Relaxed structures: Fr2ScAgCl6

Films of Fr2ScAgCl6 with (110) faces were cut to different thicknesses. Each has the bulk's composition, and bare surfaces. The in-plane lattice was held at the bulk's, and all atoms relaxed.

Fr2ScAgCl6 (Fm-3m), relaxed in HSE06:
{"group": "Fm-3m", "cell": {"a": 10.621}, "sites": [["Ag", "4a", 0, 0, 0], ["Cl", "24e", 0, 0, 0.2644], ["Fr", "8c", 0.25, 0.25, 0.25], ["Sc", "4b", 0, 0, 0.5]]}

Fr2ScAgCl6 (Fm-3m), relaxed in PBEsol:
{"group": "Fm-3m", "cell": {"a": 10.374}, "sites": [["Ag", "4a", 0, 0, 0], ["Cl", "24e", 0, 0, 0.2607], ["Fr", "8c", 0.25, 0.25, 0.25], ["Sc", "4b", 0, 0, 0.5]]}

Fr2ScAgCl6 (Fm-3m), relaxed in r2SCAN:
{"group": "Fm-3m", "cell": {"a": 10.536}, "sites": [["Ag", "4a", 0, 0, 0], ["Cl", "24e", 0, 0, 0.2623], ["Fr", "8c", 0.25, 0.25, 0.25], ["Sc", "4b", 0, 0, 0.5]]}

The (110) surface of Fr2ScAgCl6 (Fm-3m), 7.3 Å film, relaxed in HSE06:
20
Lattice="7.5107 0 0 0 10.6218 0 0 0 20.1786" pbc="T T F"
Cl 1.938 0 6.531
Cl 5.573 0 6.531
Sc 3.755 0 8.051
Fr 0 2.493 8.239
Cl 3.755 2.607 8.182
Cl 3.755 8.015 8.182
Fr 0 8.129 8.239
Ag 3.755 5.311 8.604
Cl 2.093 0 10.052
Cl 5.417 0 10.052
Cl 1.662 5.311 10.126
Cl 5.849 5.311 10.126
Ag 0 0 11.575
Fr 3.755 2.818 11.939
Fr 3.755 7.804 11.939
Cl 0 2.704 11.997
Cl 0 7.918 11.997
Sc 0 5.311 12.127
Cl 1.817 5.311 13.648
Cl 5.693 5.311 13.648

The (110) surface of Fr2ScAgCl6 (Fm-3m), 7.3 Å film, relaxed in PBEsol:
20
Lattice="7.3352 0 0 0 10.3736 0 0 0 20.1786" pbc="T T F"
Cl 1.849 0 6.563
Cl 5.486 0 6.563
Sc 3.668 0 8.057
Cl 3.668 2.606 8.18
Cl 3.668 7.768 8.18
Fr 0 2.444 8.312
Fr 0 7.93 8.312
Ag 3.668 5.187 8.63
Cl 2.045 0 10.05
Cl 5.29 0 10.05
Cl 1.623 5.187 10.129
Cl 5.712 5.187 10.129
Ag 0 0 11.549
Fr 3.668 2.743 11.867
Fr 3.668 7.63 11.867
Cl 0 2.581 11.999
Cl 0 7.792 11.999
Sc 0 5.187 12.122
Cl 1.819 5.187 13.616
Cl 5.517 5.187 13.616

The (110) surface of Fr2ScAgCl6 (Fm-3m), 7.3 Å film, relaxed in r2SCAN:
20
Lattice="7.4503 0 0 0 10.5363 0 0 0 20.1786" pbc="T T F"
Cl 1.903 0 6.524
Cl 5.547 0 6.524
Sc 3.725 0 8.042
Cl 3.725 2.618 8.177
Cl 3.725 7.918 8.177
Fr 0 2.499 8.266
Fr 0 8.037 8.266
Ag 3.725 5.268 8.59
Cl 2.066 0 10.04
Cl 5.384 0 10.04
Cl 1.659 5.268 10.139
Cl 5.791 5.268 10.139
Ag 0 0 11.589
Fr 3.725 2.769 11.913
Fr 3.725 7.767 11.913
Cl 0 2.65 12.001
Cl 0 7.886 12.001
Sc 0 5.268 12.137
Cl 1.822 5.268 13.654
Cl 5.628 5.268 13.654

The (110) surface of Fr2ScAgCl6 (Fm-3m), 11.0 Å film, relaxed in HSE06:
30
Lattice="7.5107 0 0 0 10.6218 0 0 0 23.8462" pbc="T T F"
Cl 1.969 0 6.47
Cl 5.541 0 6.47
Sc 3.755 0 8.037
Cl 3.755 2.644 8.136
Cl 3.755 7.978 8.136
Fr 0 2.442 8.18
Fr 0 8.18 8.18
Ag 3.755 5.311 8.449
Cl 2.014 0 9.955
Cl 5.497 0 9.955
Cl 1.715 5.311 10.125
Cl 5.796 5.311 10.125
Ag 0 0 11.923
Fr 3.755 2.582 11.923
Cl 0 2.818 11.923
Sc 0 5.311 11.923
Cl 0 7.804 11.923
Fr 3.755 8.04 11.923
Cl 1.715 5.311 13.721
Cl 5.796 5.311 13.721
Cl 2.014 0 13.891
Cl 5.497 0 13.891
Ag 3.755 5.311 15.398
Fr 0 2.442 15.666
Cl 3.755 2.644 15.71
Cl 3.755 7.978 15.71
Fr 0 8.18 15.666
Sc 3.755 0 15.809
Cl 1.969 0 17.376
Cl 5.541 0 17.376

The (110) surface of Fr2ScAgCl6 (Fm-3m), 11.0 Å film, relaxed in PBEsol:
30
Lattice="7.3352 0 0 0 10.3736 0 0 0 23.8462" pbc="T T F"
Cl 1.883 0 6.555
Cl 5.452 0 6.555
Sc 3.668 0 8.104
Cl 3.668 2.633 8.176
Cl 3.668 7.741 8.176
Fr 0 2.405 8.269
Fr 0 7.968 8.269
Ag 3.668 5.187 8.492
Cl 1.955 0 10.015
Cl 5.381 0 10.015
Cl 1.695 5.187 10.144
Cl 5.64 5.187 10.144
Ag 0 0 11.923
Fr 3.668 2.533 11.923
Cl 0 2.704 11.923
Sc 0 5.187 11.923
Cl 0 7.67 11.923
Fr 3.668 7.84 11.923
Cl 1.695 5.187 13.702
Cl 5.64 5.187 13.702
Cl 1.955 0 13.832
Cl 5.381 0 13.832
Ag 3.668 5.187 15.354
Fr 0 2.405 15.577
Fr 0 7.968 15.577
Sc 3.668 0 15.742
Cl 3.668 2.633 15.671
Cl 3.668 7.741 15.671
Cl 1.883 0 17.291
Cl 5.452 0 17.291

The (110) surface of Fr2ScAgCl6 (Fm-3m), 11.0 Å film, relaxed in r2SCAN:
30
Lattice="7.4503 0 0 0 10.5363 0 0 0 23.8462" pbc="T T F"
Cl 1.935 0 6.492
Cl 5.515 0 6.492
Sc 3.725 0 8.06
Fr 0 2.456 8.214
Cl 3.725 2.647 8.154
Cl 3.725 7.889 8.154
Fr 0 8.08 8.214
Ag 3.725 5.268 8.441
Cl 1.986 0 9.98
Cl 5.464 0 9.98
Cl 1.718 5.268 10.131
Cl 5.732 5.268 10.131
Ag 0 0 11.923
Fr 3.725 2.576 11.923
Cl 0 2.771 11.923
Sc 0 5.268 11.923
Cl 0 7.765 11.923
Fr 3.725 7.961 11.923
Cl 1.718 5.268 13.715
Cl 5.732 5.268 13.715
Cl 1.986 0 13.866
Cl 5.464 0 13.866
Ag 3.725 5.268 15.405
Fr 0 2.456 15.632
Fr 0 8.08 15.632
Cl 3.725 2.647 15.692
Cl 3.725 7.889 15.692
Sc 3.725 0 15.786
Cl 1.935 0 17.354
Cl 5.515 0 17.354

The (110) surface of Fr2ScAgCl6 (Fm-3m), 14.7 Å film, relaxed in HSE06:
40
Lattice="7.5107 0 0 0 10.6218 0 0 0 27.5138" pbc="T T F"
Cl 1.966 0 6.416
Cl 5.544 0 6.416
Sc 3.755 0 7.98
Fr 0 2.456 8.115
Cl 3.755 2.636 8.083
Cl 3.755 7.986 8.083
Fr 0 8.165 8.115
Ag 3.755 5.311 8.451
Cl 2.019 0 9.908
Cl 5.492 0 9.908
Cl 1.694 5.311 10.07
Cl 5.816 5.311 10.07
Ag 0 0 11.791
Fr 3.755 2.627 11.844
Fr 3.755 7.995 11.844
Cl 0 2.812 11.896
Sc 0 5.311 11.925
Cl 0 7.81 11.896
Cl 1.79 5.311 13.635
Cl 5.721 5.311 13.635
Cl 1.966 0 13.879
Cl 5.545 0 13.879
Sc 3.755 0 15.589
Cl 3.755 2.499 15.617
Cl 3.755 8.123 15.617
Fr 0 2.684 15.67
Ag 3.755 5.311 15.723
Fr 0 7.938 15.67
Cl 2.061 0 17.444
Cl 5.45 0 17.444
Cl 1.736 5.311 17.605
Cl 5.774 5.311 17.605
Ag 0 0 19.063
Cl 0 2.675 19.431
Fr 3.755 2.855 19.399
Fr 3.755 7.767 19.399
Cl 0 7.947 19.431
Sc 0 5.311 19.534
Cl 1.789 5.311 21.098
Cl 5.722 5.311 21.098

The (110) surface of Fr2ScAgCl6 (Fm-3m), 14.7 Å film, relaxed in PBEsol:
40
Lattice="7.3352 0 0 0 10.3736 0 0 0 27.5138" pbc="T T F"
Cl 1.877 0 6.551
Cl 5.458 0 6.551
Sc 3.668 0 8.088
Cl 3.668 2.625 8.175
Cl 3.668 7.749 8.175
Fr 0 2.418 8.276
Fr 0 7.955 8.276
Ag 3.668 5.187 8.549
Cl 1.962 0 10.013
Cl 5.373 0 10.013
Cl 1.667 5.187 10.146
Cl 5.668 5.187 10.146
Ag 0 0 11.83
Fr 3.668 2.574 11.885
Fr 3.668 7.799 11.885
Cl 0 2.705 11.957
Sc 0 5.187 11.991
Cl 0 7.669 11.957
Cl 1.783 5.187 13.68
Cl 5.552 5.187 13.68
Cl 1.884 0 13.834
Cl 5.451 0 13.834
Sc 3.668 0 15.523
Cl 3.668 2.482 15.556
Fr 0 2.612 15.629
Fr 0 7.761 15.629
Cl 3.668 7.891 15.556
Ag 3.668 5.187 15.684
Cl 2 0 17.368
Cl 5.335 0 17.368
Cl 1.705 5.187 17.501
Cl 5.63 5.187 17.501
Ag 0 0 18.965
Fr 3.668 2.768 19.238
Fr 3.668 7.605 19.238
Cl 0 2.562 19.339
Cl 0 7.811 19.339
Sc 0 5.187 19.426
Cl 1.791 5.187 20.963
Cl 5.544 5.187 20.963

The (110) surface of Fr2ScAgCl6 (Fm-3m), 14.7 Å film, relaxed in r2SCAN:
40
Lattice="7.4503 0 0 0 10.5363 0 0 0 27.5138" pbc="T T F"
Cl 1.93 0 6.455
Cl 5.52 0 6.455
Sc 3.725 0 8.015
Cl 3.725 2.641 8.116
Cl 3.725 7.895 8.116
Fr 0 2.467 8.176
Fr 0 8.069 8.176
Ag 3.725 5.268 8.46
Cl 1.993 0 9.948
Cl 5.457 0 9.948
Cl 1.695 5.268 10.099
Cl 5.755 5.268 10.099
Ag 0 0 11.815
Fr 3.725 2.613 11.861
Cl 0 2.766 11.916
Cl 0 7.77 11.916
Fr 3.725 7.923 11.861
Sc 0 5.268 11.95
Cl 1.794 5.268 13.661
Cl 5.656 5.268 13.661
Cl 1.931 0 13.853
Cl 5.52 0 13.853
Sc 3.725 0 15.563
Cl 3.725 2.502 15.598
Cl 3.725 8.034 15.598
Fr 0 2.655 15.653
Ag 3.725 5.268 15.699
Fr 0 7.881 15.653
Cl 2.03 0 17.415
Cl 5.42 0 17.415
Cl 1.732 5.268 17.566
Cl 5.718 5.268 17.566
Ag 0 0 19.054
Fr 3.725 2.801 19.338
Fr 3.725 7.736 19.338
Cl 0 2.627 19.398
Cl 0 7.909 19.398
Sc 0 5.268 19.499
Cl 1.795 5.268 21.058
Cl 5.655 5.268 21.058
